Relaxed point defects in TaKW6S14 (P-6)

Each is one defect in a periodic cell, named by the atoms that it adds and removes. Nearby atoms may have rearranged, and its site needn't be the most stable one. Unless it was free, the lattice is the bulk crystal's, which may come from another functional.

One interstitial W atom (K3S42Ta3W19, charge -2, atomic moments summing to 3 μB), relaxed in r2SCAN+rVV10:
67
Lattice="8.4517 0 -8.1111 -4.2259 7.3194 -8.1111 4.2259 7.3194 8.1111" pbc="T T T"
K 4.149 7.129 -12.21
W 6.709 9.414 -11.086
S 7.302 11.269 -9.935
S 4.789 9.104 -9.846
S 6.067 2.781 -9.675
S 5.5 5.88 -9.709
S 2.37 6.963 -9.677
S -0.587 8.037 -9.662
W 7.301 6.274 -8.159
Ta 4.267 7.328 -8.164
W 6.696 9.422 -8.236
W 7.863 3.154 -8.112
W 4.861 4.17 -8.125
W 1.829 5.211 -8.113
W -1.143 6.293 -8.101
Ta -4.201 7.31 -8.112
W 1.211 8.387 -8.108
W 3.641 10.531 -8.109
W 6.015 12.513 -8.124
S 6.061 2.794 -6.555
S 3.065 3.851 -6.554
S 8.47 4.891 -6.559
S -2.961 5.867 -6.566
S 5.502 5.913 -6.59
S 2.422 6.973 -6.572
S 7.842 8.054 -6.633
S 4.915 9.129 -6.637
S 7.264 11.113 -6.63
S 6.607 14.269 -6.571
S 9.086 1.78 -6.534
S 0.034 4.886 -6.543
S -0.579 8.033 -6.526
S 1.85 10.107 -6.544
S 4.253 12.221 -6.546
K 4.279 7.386 -4.08
S -0.501 7.924 -1.772
S 0.651 1.78 -1.552
S 0.05 4.853 -1.577
S 8.463 4.899 -1.595
S 10.836 6.965 -1.553
S 7.863 8.036 -1.559
S 4.871 9.117 -1.551
S 1.853 10.096 -1.603
S 7.278 11.16 -1.565
S 4.251 12.211 -1.561
S 1.286 13.209 -1.554
S 6.055 2.796 -1.547
S 3.056 3.827 -1.547
S 5.485 5.895 -1.549
S 2.411 6.959 -1.548
W 2.457 2.102 0.023
W 4.849 4.164 0.017
W 1.83 5.199 0.002
W 7.296 6.291 -0.002
Ta 4.256 7.329 0.013
W 1.232 8.413 -0.002
W 9.662 8.389 0
W 6.684 9.436 0.004
W 3.636 10.49 -0.001
W 0.647 11.442 -0.02
S 3.046 3.832 1.587
S 5.5 5.898 1.567
S 2.382 6.968 1.557
S 7.867 8.033 1.56
S 4.868 9.124 1.569
S 1.84 10.105 1.557
K 4.222 7.263 4.063

One interstitial W atom (K3S42Ta3W19, charge -4), loosely relaxed in r2SCAN+rVV10:
67
Lattice="8.4517 0 -8.1111 -4.2259 7.3194 -8.1111 4.2259 7.3194 8.1111" pbc="T T T"
K 4.363 7.325 -12.168
S 6.03 2.765 -9.68
S 5.465 5.864 -9.67
S 2.379 6.961 -9.664
S -0.599 8.026 -9.67
S 4.823 9.131 -9.663
S 7.243 11.153 -9.73
W 7.828 3.158 -8.132
W 4.81 4.135 -8.112
W 1.802 5.208 -8.101
W -1.16 6.282 -8.11
W 7.308 6.305 -8.148
Ta 4.243 7.324 -8.114
W 1.19 8.38 -8.098
W 6.701 9.411 -8.149
W 3.565 10.484 -8.094
W 6.032 12.526 -8.12
S 9.062 1.798 -6.558
S 6.044 2.776 -6.557
S 8.431 4.878 -6.569
S -2.978 5.856 -6.573
S 5.495 5.881 -6.583
S 7.864 8.028 -6.576
S 4.864 9.122 -6.57
S 7.254 11.14 -6.573
S 3.019 3.834 -6.535
S -0.005 4.872 -6.545
S 2.389 6.966 -6.535
S -0.599 8.023 -6.525
S 1.791 10.082 -6.502
S 4.239 12.196 -6.539
S 6.599 14.272 -6.547
K 4.489 7.326 -4.078
W 1.12 8.387 -2.952
S -0.755 7.992 -1.877
S 1.8 10.18 -1.865
S 2.39 6.937 -1.772
S 0.627 1.782 -1.565
S 6.019 2.773 -1.567
S 3.036 3.837 -1.559
S -0.002 4.872 -1.612
S 8.448 4.871 -1.555
S 10.819 6.959 -1.562
S 7.831 8.017 -1.554
S 4.837 9.119 -1.58
S 7.238 11.16 -1.57
S 4.233 12.204 -1.571
S 1.248 13.208 -1.557
S 5.466 5.884 -1.54
W 1.151 8.359 -0.056
W 2.445 2.104 0.009
W 4.839 4.146 0.013
W 1.773 5.207 -0.02
W 7.272 6.27 0.01
Ta 4.183 7.345 -0.027
W 9.639 8.37 0.002
W 6.653 9.435 0
W 3.607 10.474 -0.009
W 0.583 11.432 -0.037
Ta 0.001 14.634 0
S 5.443 5.905 1.547
S 2.319 6.975 1.508
S 4.831 9.098 1.547
S 1.788 10.042 1.497
S 3.02 3.849 1.566
S 7.834 8.026 1.563
K 4.175 7.277 4.03

One interstitial W atom (K3S42Ta3W19, charge +3, atomic moments summing to 2.5 μB), loosely relaxed in r2SCAN+rVV10:
67
Lattice="8.4517 0 -8.1111 -4.2259 7.3194 -8.1111 4.2259 7.3194 8.1111" pbc="T T T"
K 4.301 7.371 -12.175
S 6.057 2.799 -9.688
S 5.479 5.932 -9.663
S 2.409 7.032 -9.666
S -0.583 8.095 -9.684
S 7.204 11.178 -9.674
S 4.842 9.15 -9.63
W 1.841 5.238 -8.162
W -1.185 6.317 -8.185
W 7.839 3.182 -8.119
W 4.854 4.186 -8.138
W 7.28 6.296 -8.113
Ta 4.245 7.358 -8.082
W 1.198 8.402 -8.094
W 6.659 9.452 -8.087
W 3.614 10.502 -8.066
W 6.027 12.551 -8.092
S 0.001 4.892 -6.651
S 9.071 1.809 -6.566
S 6.04 2.805 -6.564
S 3.025 3.831 -6.619
S 8.464 4.899 -6.552
S -2.961 5.9 -6.607
S 5.491 5.909 -6.559
S 2.373 6.971 -6.554
S -0.618 8.02 -6.567
S 7.867 8.042 -6.56
S 7.295 11.192 -6.562
S 6.608 14.314 -6.556
S 4.846 9.135 -6.489
S 1.814 10.125 -6.514
S 4.225 12.232 -6.516
K 3.695 5.518 -4.075
W 3.604 10.525 -3.018
S 4.871 9.073 -1.691
S 1.737 10.075 -1.664
S 0.63 1.826 -1.561
S -0.001 4.897 -1.571
S 5.501 5.885 -1.56
S 2.349 6.958 -1.6
S 10.812 6.965 -1.558
S -0.66 8.04 -1.568
S 7.883 8.014 -1.587
S 7.304 11.199 -1.617
S 4.3 12.297 -1.65
S 1.229 13.255 -1.622
S 6.055 2.809 -1.525
S 3.045 3.84 -1.534
S 8.454 4.889 -1.532
Ta 4.211 7.317 -0.062
W 1.168 8.375 -0.054
W 6.673 9.46 -0.092
W 3.616 10.507 -0.113
W 0.605 11.515 -0.072
Ta 0.006 0.023 -0.024
W 2.438 2.123 0.004
W 4.844 4.187 0.025
W 1.801 5.224 -0.013
W 7.277 6.305 0.004
W 9.653 8.402 -0.014
S 4.837 9.146 1.438
S 2.368 6.992 1.513
S 7.835 8.078 1.521
S 1.83 10.124 1.456
S 3.022 3.861 1.566
S 5.459 5.945 1.553
K 4.125 7.475 4.027

One interstitial W atom (K3S42Ta3W19, charge +1, atomic moments summing to 2.4 μB), loosely relaxed in r2SCAN+rVV10:
67
Lattice="8.4517 0 -8.1111 -4.2259 7.3194 -8.1111 4.2259 7.3194 8.1111" pbc="T T T"
K 4.255 7.324 -12.181
S 6.04 2.774 -9.693
S 5.469 5.896 -9.678
S 2.386 6.975 -9.666
S -0.59 8.059 -9.697
S 4.834 9.117 -9.658
S 7.212 11.158 -9.683
W -1.173 6.297 -8.169
W 7.833 3.157 -8.131
W 4.836 4.156 -8.137
W 1.838 5.192 -8.12
W 7.273 6.268 -8.127
Ta 4.234 7.324 -8.104
W 1.191 8.385 -8.11
W 6.654 9.424 -8.112
W 3.606 10.479 -8.09
W 6.02 12.527 -8.108
S 9.069 1.785 -6.579
S 6.037 2.779 -6.572
S 3.041 3.832 -6.564
S -0.006 4.879 -6.608
S 8.456 4.873 -6.565
S -2.97 5.886 -6.598
S 5.483 5.871 -6.576
S 2.363 6.958 -6.56
S -0.617 8.016 -6.574
S 7.844 8.013 -6.565
S 7.269 11.161 -6.569
S 6.603 14.286 -6.568
S 4.847 9.108 -6.53
S 1.808 10.107 -6.533
S 4.219 12.208 -6.534
K 4.194 7.009 -4.091
W 3.54 10.525 -2.99
S 4.851 9.095 -1.706
S 0.623 1.798 -1.577
S 3.042 3.838 -1.568
S 0 4.874 -1.581
S 5.48 5.876 -1.558
S 2.352 6.942 -1.587
S 10.808 6.95 -1.571
S -0.638 8.014 -1.571
S 7.845 8.022 -1.572
S 1.736 10.055 -1.622
S 7.268 11.166 -1.6
S 4.295 12.261 -1.646
S 1.244 13.22 -1.612
S 6.045 2.789 -1.545
S 8.441 4.878 -1.547
W 3.586 10.497 -0.06
W 0.595 11.493 -0.054
W 2.437 2.107 -0.017
W 4.833 4.167 0.007
W 1.801 5.199 -0.019
W 7.264 6.29 0.001
Ta 4.208 7.326 -0.046
W 1.179 8.343 -0.025
W 9.643 8.377 -0.016
W 6.666 9.458 -0.034
S 5.454 5.917 1.549
S 2.37 6.956 1.531
S 7.836 8.045 1.54
S 4.824 9.14 1.479
S 1.803 10.101 1.498
S 3.02 3.836 1.552
K 4.185 7.405 4.027
Ta 4.228 7.319 8.079

One interstitial W atom (K3S42Ta3W19, charge -1, atomic moments summing to 3.9 μB), loosely relaxed in r2SCAN+rVV10:
67
Lattice="8.4517 0 -8.1111 -4.2259 7.3194 -8.1111 4.2259 7.3194 8.1111" pbc="T T T"
K 4.12 7.135 -12.212
W 6.707 9.406 -11.121
S 4.786 9.13 -9.818
S 7.292 11.205 -9.825
S 6.068 2.783 -9.684
S 5.503 5.887 -9.709
S 2.37 6.965 -9.677
S -0.588 8.036 -9.664
W 7.306 6.278 -8.152
Ta 4.262 7.331 -8.16
W 6.695 9.427 -8.189
W 7.861 3.156 -8.117
W 4.862 4.17 -8.133
W 1.828 5.21 -8.118
W -1.147 6.289 -8.108
Ta -4.201 7.314 -8.118
W 1.21 8.385 -8.109
W 3.63 10.517 -8.117
W 6.019 12.519 -8.126
S 6.058 2.792 -6.564
S 3.066 3.849 -6.563
S 0.032 4.885 -6.55
S 8.467 4.89 -6.561
S -2.96 5.879 -6.568
S 5.501 5.911 -6.594
S 2.419 6.968 -6.574
S 7.857 8.043 -6.618
S 4.898 9.124 -6.622
S 7.272 11.136 -6.615
S 6.604 14.276 -6.579
S 9.083 1.781 -6.541
S -0.581 8.03 -6.533
S 1.842 10.104 -6.544
S 4.251 12.214 -6.55
K 4.28 7.357 -4.079
S -0.477 7.962 -1.711
S 0.651 1.785 -1.555
S 6.046 2.793 -1.553
S 0.048 4.86 -1.577
S 8.463 4.894 -1.591
S 5.488 5.89 -1.552
S 2.421 6.949 -1.556
S 10.837 6.961 -1.566
S 7.864 8.033 -1.567
S 4.871 9.115 -1.558
S 1.851 10.1 -1.592
S 7.277 11.161 -1.571
S 4.251 12.21 -1.566
S 1.284 13.213 -1.564
S 3.053 3.828 -1.547
W 2.455 2.102 0.02
W 4.849 4.164 0.014
W 1.83 5.2 0.002
W 7.298 6.288 -0.007
Ta 4.26 7.326 0.008
W 1.24 8.392 -0.014
W 9.663 8.388 -0.012
W 6.686 9.434 -0.005
W 3.635 10.487 -0.007
W 0.648 11.46 -0.023
S 3.045 3.833 1.582
S 5.503 5.897 1.564
S 2.392 6.963 1.558
S 7.871 8.034 1.551
S 4.872 9.125 1.559
S 1.836 10.105 1.551
K 4.246 7.305 4.056

One interstitial W atom (K3S42Ta3W19, charge -5, atomic moments summing to 0.6 μB), loosely relaxed in r2SCAN+rVV10:
67
Lattice="8.4517 0 -8.1111 -4.2259 7.3194 -8.1111 4.2259 7.3194 8.1111" pbc="T T T"
K 4.403 7.333 -12.162
S 6.031 2.763 -9.684
S 5.47 5.861 -9.666
S 2.38 6.966 -9.682
S -0.594 8.024 -9.682
S 4.831 9.134 -9.663
S 7.25 11.154 -9.729
W 7.326 6.329 -8.15
W 7.823 3.164 -8.131
W 4.797 4.123 -8.116
W 1.809 5.21 -8.115
W -1.155 6.289 -8.113
Ta 4.237 7.325 -8.122
W 1.191 8.381 -8.101
W 6.715 9.41 -8.143
W 3.56 10.487 -8.099
W 6.032 12.533 -8.118
S 9.065 1.801 -6.563
S 6.042 2.774 -6.556
S -0.003 4.869 -6.555
S 8.424 4.883 -6.563
S -2.973 5.861 -6.57
S 5.496 5.881 -6.594
S 7.866 8.033 -6.553
S 4.865 9.121 -6.576
S 7.249 11.143 -6.567
S 3.011 3.842 -6.531
S 2.389 6.964 -6.541
S -0.592 8.022 -6.52
S 1.789 10.081 -6.503
S 4.238 12.194 -6.539
S 6.601 14.273 -6.542
K 4.428 7.329 -4.098
W 1.136 8.361 -2.947
S -0.783 7.982 -1.931
S 1.796 10.166 -1.849
S 2.396 6.925 -1.749
S 0.627 1.785 -1.563
S 6.017 2.772 -1.578
S 3.025 3.841 -1.553
S -0.001 4.88 -1.615
S 8.451 4.872 -1.561
S 10.82 6.959 -1.567
S 7.829 8.018 -1.557
S 4.833 9.112 -1.578
S 7.233 11.16 -1.589
S 4.23 12.198 -1.574
S 1.25 13.205 -1.555
S 5.463 5.889 -1.542
W 2.452 2.096 0.005
W 4.84 4.145 0.006
W 1.758 5.224 -0.009
W 7.273 6.268 0.008
Ta 4.179 7.343 -0.013
W 1.157 8.349 -0.032
W 9.64 8.368 0.001
W 6.655 9.446 -0.002
W 3.59 10.464 -0.012
W 0.584 11.433 -0.025
Ta -0.001 14.634 0.001
S 5.446 5.897 1.548
S 2.326 6.97 1.541
S 4.833 9.102 1.548
S 1.786 10.045 1.517
S 3.021 3.849 1.564
S 7.831 8.027 1.563
K 4.196 7.277 4.036

One interstitial S atom (K3S43Ta3W18, charge +2), loosely relaxed in r2SCAN+rVV10:
67
Lattice="8.4517 0 -8.1111 -4.2259 7.3194 -8.1111 4.2259 7.3194 8.1111" pbc="T T T"
Ta 4.22 7.31 -15.943
K 4.074 6.816 -12.148
S 2.359 6.966 -9.758
S 4.865 9.123 -9.8
S 5.522 5.891 -9.74
S -0.618 8.022 -9.658
S 7.276 11.195 -9.721
S 6.03 2.779 -9.65
W 4.773 4.211 -8.184
W 1.793 5.217 -8.191
Ta 4.251 7.337 -8.229
W 1.255 8.396 -8.197
W 6.662 9.435 -8.198
W 3.626 10.488 -8.222
W -1.139 6.25 -8.097
W 7.277 6.314 -8.146
W 6.027 12.517 -8.134
W 7.713 3.277 -7.99
S 2.429 6.965 -6.657
S 4.845 9.116 -6.663
S 2.981 3.869 -6.623
S 0.046 4.847 -6.579
S 5.442 5.941 -6.625
S 7.833 8.065 -6.608
S 1.874 10.116 -6.634
S 7.237 11.122 -6.59
S 4.204 12.175 -6.619
S 5.777 2.869 -6.541
S 8.437 5.003 -6.507
S -2.921 5.742 -6.487
S -0.354 7.942 -6.546
S 6.451 14.197 -6.487
S 8.082 1.976 -6.063
S -2.728 8.644 -6.074
K 4.195 7.369 -4.107
S 6.04 2.818 -1.655
S 7.229 11.167 -1.651
S 8.488 4.922 -1.634
S 5.472 5.909 -1.616
S 2.358 6.923 -1.57
S -0.586 8.03 -1.624
S 7.855 8.036 -1.598
S 4.827 9.118 -1.613
S 1.8 10.117 -1.602
S 4.194 12.211 -1.609
S 3.011 3.824 -1.536
S 0.013 4.854 -1.532
S 10.907 7.025 -1.451
S 1.207 13.312 -1.447
S 0.618 1.811 -1.238
W 7.271 6.286 -0.058
W 6.645 9.442 -0.065
W 4.866 4.184 -0.046
W 1.806 5.203 0.037
Ta 4.231 7.327 -0.046
W 1.192 8.382 -0.045
W 9.584 8.38 0.017
W 3.602 10.483 -0.048
W 0.604 11.468 -0.01
W 2.595 2.127 0.113
S 5.488 5.911 1.513
S 2.385 6.994 1.54
S 7.772 8.026 1.524
S 4.843 9.122 1.5
S 1.818 10.076 1.523
S 3.133 3.916 1.594
K 4.294 7.47 4.089

One interstitial S atom (K3S43Ta3W18, charge +1, atomic moments summing to 0.7 μB), loosely relaxed in r2SCAN+rVV10:
67
Lattice="8.4517 0 -8.1111 -4.2259 7.3194 -8.1111 4.2259 7.3194 8.1111" pbc="T T T"
Ta 4.229 7.326 -16.016
K 4.037 6.691 -12.173
S 2.36 6.977 -9.76
S 4.863 9.116 -9.799
S 6.047 2.786 -9.657
S 5.53 5.895 -9.729
S -0.622 8.042 -9.665
S 7.271 11.188 -9.729
W 4.78 4.206 -8.187
W 1.791 5.216 -8.209
Ta 4.248 7.338 -8.222
W 1.248 8.393 -8.193
W 6.662 9.435 -8.195
W 3.628 10.486 -8.219
W 6.028 12.528 -8.153
W -1.146 6.271 -8.118
W 7.278 6.309 -8.13
W 7.71 3.221 -7.959
S 2.421 6.955 -6.66
S 4.846 9.117 -6.657
S 5.777 2.85 -6.551
S 2.977 3.863 -6.643
S 0.039 4.852 -6.606
S 5.439 5.933 -6.617
S -0.371 7.932 -6.552
S 7.836 8.069 -6.6
S 1.872 10.113 -6.627
S 7.243 11.142 -6.602
S 4.211 12.186 -6.63
S 8.431 4.988 -6.495
S -2.924 5.79 -6.529
S 6.485 14.236 -6.529
S 8.11 2.073 -5.85
S -2.706 8.731 -5.876
K 4.174 7.36 -4.113
S 7.239 11.169 -1.665
S 6.034 2.817 -1.645
S 8.482 4.912 -1.643
S 5.461 5.898 -1.619
S 2.352 6.912 -1.564
S -0.588 8.022 -1.612
S 7.861 8.029 -1.622
S 4.825 9.111 -1.631
S 1.795 10.107 -1.613
S 4.191 12.217 -1.631
S 3.003 3.804 -1.501
S 0.009 4.835 -1.493
S 10.907 7.012 -1.491
S 1.2 13.297 -1.486
S 0.619 1.818 -1.241
W 7.269 6.286 -0.073
Ta 4.228 7.326 -0.052
W 6.647 9.435 -0.089
W 3.601 10.483 -0.069
W 4.861 4.182 -0.034
W 1.193 8.38 -0.041
W 9.6 8.39 -0.004
W 0.608 11.476 -0.03
W 2.56 2.077 0.141
W 1.807 5.197 0.057
S 5.49 5.917 1.511
S 2.391 6.996 1.549
S 7.78 8.027 1.501
S 4.846 9.128 1.478
S 1.823 10.09 1.511
S 3.129 3.895 1.603
K 4.331 7.522 4.089

K in place of one Ta atom (K4S42Ta2W18, charge +2), relaxed in r2SCAN+rVV10:
66
Lattice="8.4517 0 -8.1111 -4.2259 7.3194 -8.1111 4.2259 7.3194 8.1111" pbc="T T T"
K 4.207 7.324 -12.276
S 5.455 5.893 -9.686
S 2.353 6.969 -9.681
S 4.835 9.119 -9.683
S 6.091 2.718 -9.634
S -0.718 8.006 -9.633
S 7.27 11.259 -9.635
K 8.444 0.012 -8.102
W 7.903 3.335 -8.112
W 4.855 4.146 -8.12
W 1.854 5.182 -8.119
W -1.084 6.126 -8.113
W 7.246 6.358 -8.12
Ta 4.217 7.326 -8.126
W 1.134 8.362 -8.12
W 6.648 9.479 -8.121
W 3.546 10.447 -8.12
W 5.829 12.518 -8.114
S 6.088 2.723 -6.596
S 5.454 5.895 -6.563
S 2.354 6.97 -6.569
S -0.712 8.007 -6.597
S 4.835 9.118 -6.568
S 7.267 11.254 -6.595
S 9.158 2.134 -6.483
S 3.077 3.838 -6.543
S 0.112 4.815 -6.53
S 8.437 5.031 -6.535
S -2.762 5.647 -6.493
S 7.807 8.089 -6.549
S 1.764 10.059 -6.549
S 4.096 12.139 -6.531
S 6.246 14.21 -6.488
K 4.213 7.331 -4.072
S 0.707 2.127 -1.626
S 5.984 2.746 -1.574
S 3.061 3.949 -1.575
S 8.321 4.828 -1.587
S -0.007 5.027 -1.581
S 5.434 5.892 -1.563
S 10.478 6.895 -1.622
S 2.365 6.991 -1.563
S 7.721 8.021 -1.576
S -0.635 8.09 -1.573
S 4.849 9.098 -1.561
S 1.865 10.016 -1.582
S 7.3 11.149 -1.578
S 4.331 12.129 -1.586
S 1.458 12.969 -1.616
W 2.449 2.292 -0.001
W 4.832 4.169 0.002
W 1.801 5.279 0.003
W 7.203 6.262 0.003
Ta 4.217 7.327 0.007
W 9.461 8.319 -0.001
W 1.177 8.377 0.002
W 6.643 9.446 0.002
W 3.643 10.444 0.003
W 0.737 11.371 -0.001
S 3.061 3.945 1.579
S 5.435 5.891 1.575
S 2.365 6.992 1.576
S 7.724 8.023 1.579
S 4.85 9.099 1.574
S 1.862 10.017 1.586
K 4.215 7.326 4.178

K in place of one Ta atom (K4S42Ta2W18, charge +1, atomic moments summing to 0.9 μB), relaxed in r2SCAN+rVV10:
66
Lattice="8.4517 0 -8.1111 -4.2259 7.3194 -8.1111 4.2259 7.3194 8.1111" pbc="T T T"
K 4.214 7.327 -12.278
S 5.453 5.904 -9.684
S 2.348 6.974 -9.681
S 4.828 9.125 -9.681
S 6.07 2.75 -9.644
S -0.727 8 -9.629
S 7.274 11.247 -9.637
W 7.871 3.321 -8.113
W 4.849 4.158 -8.12
W 1.853 5.188 -8.119
W -1.088 6.116 -8.113
W 7.248 6.354 -8.119
K -4.205 7.316 -8.107
Ta 4.212 7.331 -8.126
W 1.128 8.364 -8.12
W 6.644 9.479 -8.12
W 3.54 10.452 -8.12
W 5.851 12.532 -8.114
S 6.067 2.755 -6.586
S 5.452 5.905 -6.565
S 2.349 6.975 -6.568
S -0.721 8.001 -6.602
S 7.808 8.085 -6.552
S 4.828 9.123 -6.568
S 1.758 10.065 -6.551
S 7.271 11.242 -6.594
S 9.152 2.117 -6.489
S 3.067 3.836 -6.548
S 0.114 4.81 -6.532
S 8.434 5.017 -6.538
S -2.755 5.634 -6.484
S 4.103 12.148 -6.539
S 6.281 14.22 -6.497
K 4.212 7.328 -4.075
S 0.701 2.113 -1.623
S 5.978 2.752 -1.571
S 3.061 3.948 -1.577
S 8.327 4.837 -1.578
S -0.01 5.014 -1.578
S 5.436 5.898 -1.564
S 10.509 6.904 -1.615
S 2.364 6.985 -1.564
S 7.739 8.029 -1.57
S -0.635 8.086 -1.569
S 4.847 9.09 -1.565
S 1.865 10.011 -1.578
S 7.29 11.146 -1.572
S 4.333 12.124 -1.584
S 1.467 12.954 -1.627
W 2.429 2.293 -0.001
W 4.829 4.179 0.002
W 1.801 5.273 0.003
W 7.202 6.27 0.003
Ta 4.215 7.325 0.008
W 9.5 8.344 -0.001
W 1.181 8.37 0.003
W 6.633 9.435 0.003
W 3.647 10.435 0.004
W 0.727 11.365 -0.001
S 3.061 3.944 1.58
S 5.436 5.897 1.577
S 2.362 6.986 1.577
S 7.742 8.031 1.574
S 4.847 9.091 1.579
S 1.862 10.014 1.583
K 4.218 7.322 4.182

K in place of one Ta atom (K4S42Ta2W18, charge -1, atomic moments summing to 0.9 μB), relaxed in r2SCAN+rVV10:
66
Lattice="8.4517 0 -8.1111 -4.2259 7.3194 -8.1111 4.2259 7.3194 8.1111" pbc="T T T"
K 4.231 7.321 -12.292
S 5.463 5.901 -9.682
S 2.361 6.961 -9.683
S 4.832 9.115 -9.68
S 6.067 2.753 -9.646
S -0.696 8 -9.632
S 7.27 11.22 -9.639
W 7.869 3.296 -8.114
W 4.857 4.151 -8.12
W 1.859 5.179 -8.119
W -1.093 6.131 -8.114
W 7.261 6.345 -8.119
K -4.185 7.307 -8.112
Ta 4.219 7.324 -8.125
W 1.146 8.356 -8.12
W 6.653 9.465 -8.119
W 3.545 10.445 -8.118
W 5.881 12.522 -8.114
S 6.065 2.758 -6.585
S 3.069 3.823 -6.552
S 5.462 5.901 -6.565
S 2.361 6.962 -6.564
S -0.691 8.001 -6.599
S 7.825 8.072 -6.553
S 4.833 9.114 -6.566
S 1.764 10.065 -6.552
S 7.268 11.216 -6.592
S 9.152 2.088 -6.494
S 0.111 4.808 -6.54
S 8.445 5 -6.545
S -2.761 5.64 -6.481
S 4.119 12.144 -6.545
S 6.317 14.219 -6.508
K 4.222 7.319 -4.077
S 0.702 2.088 -1.622
S 5.985 2.753 -1.568
S 3.068 3.93 -1.574
S 8.342 4.832 -1.571
S 0.001 4.998 -1.572
S 5.446 5.896 -1.568
S 10.541 6.902 -1.607
S 2.377 6.974 -1.567
S 7.755 8.019 -1.568
S -0.618 8.073 -1.567
S 4.852 9.08 -1.568
S 1.866 10.011 -1.57
S 7.291 11.134 -1.568
S 4.331 12.121 -1.576
S 1.464 12.957 -1.634
W 2.438 2.259 -0.001
W 4.836 4.186 0.003
W 1.814 5.265 0.004
W 7.209 6.266 0.004
Ta 4.224 7.317 0.008
W 9.527 8.347 -0.001
W 1.2 8.356 0.003
W 6.636 9.415 0.003
W 3.655 10.424 0.004
W 0.713 11.377 -0.001
S 3.067 3.926 1.578
S 5.446 5.895 1.581
S 2.377 6.974 1.581
S 7.76 8.021 1.572
S 4.853 9.08 1.582
S 1.863 10.013 1.575
K 4.231 7.313 4.198

K in place of one W atom (K4S42Ta3W17, charge +1), relaxed in r2SCAN+rVV10:
66
Lattice="8.4517 0 -8.1111 -4.2259 7.3194 -8.1111 4.2259 7.3194 8.1111" pbc="T T T"
K 4.273 7.202 -12.147
S 5.633 2.674 -9.746
S 2.436 6.94 -9.669
S -0.474 7.951 -9.69
S 4.844 9.103 -9.68
S 7.236 11.224 -9.681
S 5.548 5.791 -9.618
K 7.805 3.158 -8.11
W 4.635 4.085 -8.109
W 1.788 5.201 -8.107
W -1.125 6.246 -8.111
W 7.37 6.465 -8.119
Ta 4.275 7.306 -8.112
W 1.264 8.348 -8.107
W 6.655 9.496 -8.12
W 3.61 10.469 -8.112
W 6.017 12.569 -8.11
S 5.554 5.795 -6.609
S 4.851 9.106 -6.553
S 7.24 11.218 -6.551
S 6.589 14.368 -6.591
S 5.635 2.675 -6.47
S 2.898 3.827 -6.517
S 0.008 4.866 -6.535
S 8.581 5.253 -6.476
S -2.926 5.821 -6.54
S 2.443 6.942 -6.544
S -0.477 7.95 -6.528
S 7.859 8.177 -6.541
S 1.816 10.096 -6.547
S 4.227 12.188 -6.544
K 4.368 7.258 -4.084
S 0.128 5.248 -1.654
S 0.876 1.547 -1.636
S 6.041 2.774 -1.561
S 8.452 4.871 -1.564
S 5.427 5.829 -1.559
S 2.433 7.083 -1.586
S 7.68 7.946 -1.57
S -0.596 8.176 -1.592
S 4.805 9.119 -1.576
S 1.819 10.144 -1.586
S 7.124 11.147 -1.588
S 4.238 12.189 -1.575
S 1.299 13.149 -1.577
S 2.946 3.812 -1.52
S 10.812 7.052 -1.509
W 2.551 1.936 0.001
W 4.798 4.124 0
W 1.84 5.393 -0.014
W 7.209 6.213 0.003
Ta 4.243 7.333 -0.006
W 9.407 8.334 0.006
W 1.214 8.464 -0.013
W 6.572 9.412 0.002
W 3.597 10.491 -0.004
W 0.61 11.483 -0.006
Ta 0.124 14.549 0.004
S 2.939 3.819 1.512
S 0.873 1.544 1.643
S 5.42 5.834 1.561
S 2.421 7.083 1.556
S 7.677 7.946 1.578
S 4.799 9.116 1.572
S 1.816 10.138 1.569
K 4.21 7.252 4.062

K in place of one W atom (K4S42Ta3W17, charge -1, atomic moments summing to 1.7 μB), relaxed in r2SCAN+rVV10:
66
Lattice="8.4517 0 -8.1111 -4.2259 7.3194 -8.1111 4.2259 7.3194 8.1111" pbc="T T T"
K 4.266 7.289 -12.173
S 5.926 2.781 -9.687
S 5.51 5.873 -9.676
S 2.485 6.874 -9.678
S -0.381 7.74 -9.744
S 4.838 9.113 -9.669
S 7.252 11.164 -9.666
W 7.683 3.129 -8.122
W 4.8 4.159 -8.111
W 1.851 5.143 -8.109
W -1.05 6.157 -8.113
W 7.296 6.275 -8.115
Ta 4.292 7.295 -8.11
W 1.284 8.228 -8.114
W 6.652 9.432 -8.108
W 3.569 10.451 -8.107
W 5.979 12.486 -8.104
S 8.492 4.852 -6.595
S -2.956 5.961 -6.598
S 7.834 8.035 -6.552
S 1.731 10.077 -6.593
S 8.737 1.747 -6.479
S 5.937 2.785 -6.54
S 3.033 3.803 -6.532
S 0.064 4.775 -6.529
S 5.514 5.873 -6.547
S 2.481 6.877 -6.545
S -0.392 7.753 -6.493
S 4.838 9.11 -6.545
S 7.255 11.162 -6.547
S 4.191 12.16 -6.54
S 6.495 14.233 -6.542
K 4.237 7.256 -4.048
S 0.268 1.734 -1.665
S 3.133 4.201 -1.657
S 8.418 4.841 -1.559
S 5.534 5.975 -1.563
S 10.71 6.908 -1.56
S 2.358 7.105 -1.572
S -0.62 8.039 -1.561
S 7.824 8.026 -1.571
S 4.855 9.108 -1.57
S 1.798 10.161 -1.565
S 7.257 11.12 -1.574
S 4.291 12.091 -1.578
S 5.962 2.758 -1.52
S 0.037 4.855 -1.534
S 1.27 13.277 -1.515
K 2.426 2.12 -0.028
W 4.853 4.314 -0.003
W 1.857 5.376 -0.01
W 7.293 6.297 0.005
Ta 12.521 7.333 -0.004
Ta 4.239 7.367 0
W 9.577 8.37 0.003
W 1.171 8.458 -0.003
W 6.656 9.412 0.006
W 3.62 10.448 0.004
W 0.604 11.528 0.002
S 3.124 4.188 1.636
S 5.528 5.971 1.564
S 2.352 7.098 1.56
S 7.826 8.026 1.581
S 4.851 9.102 1.58
S 1.797 10.157 1.567
K 4.154 7.162 4.059
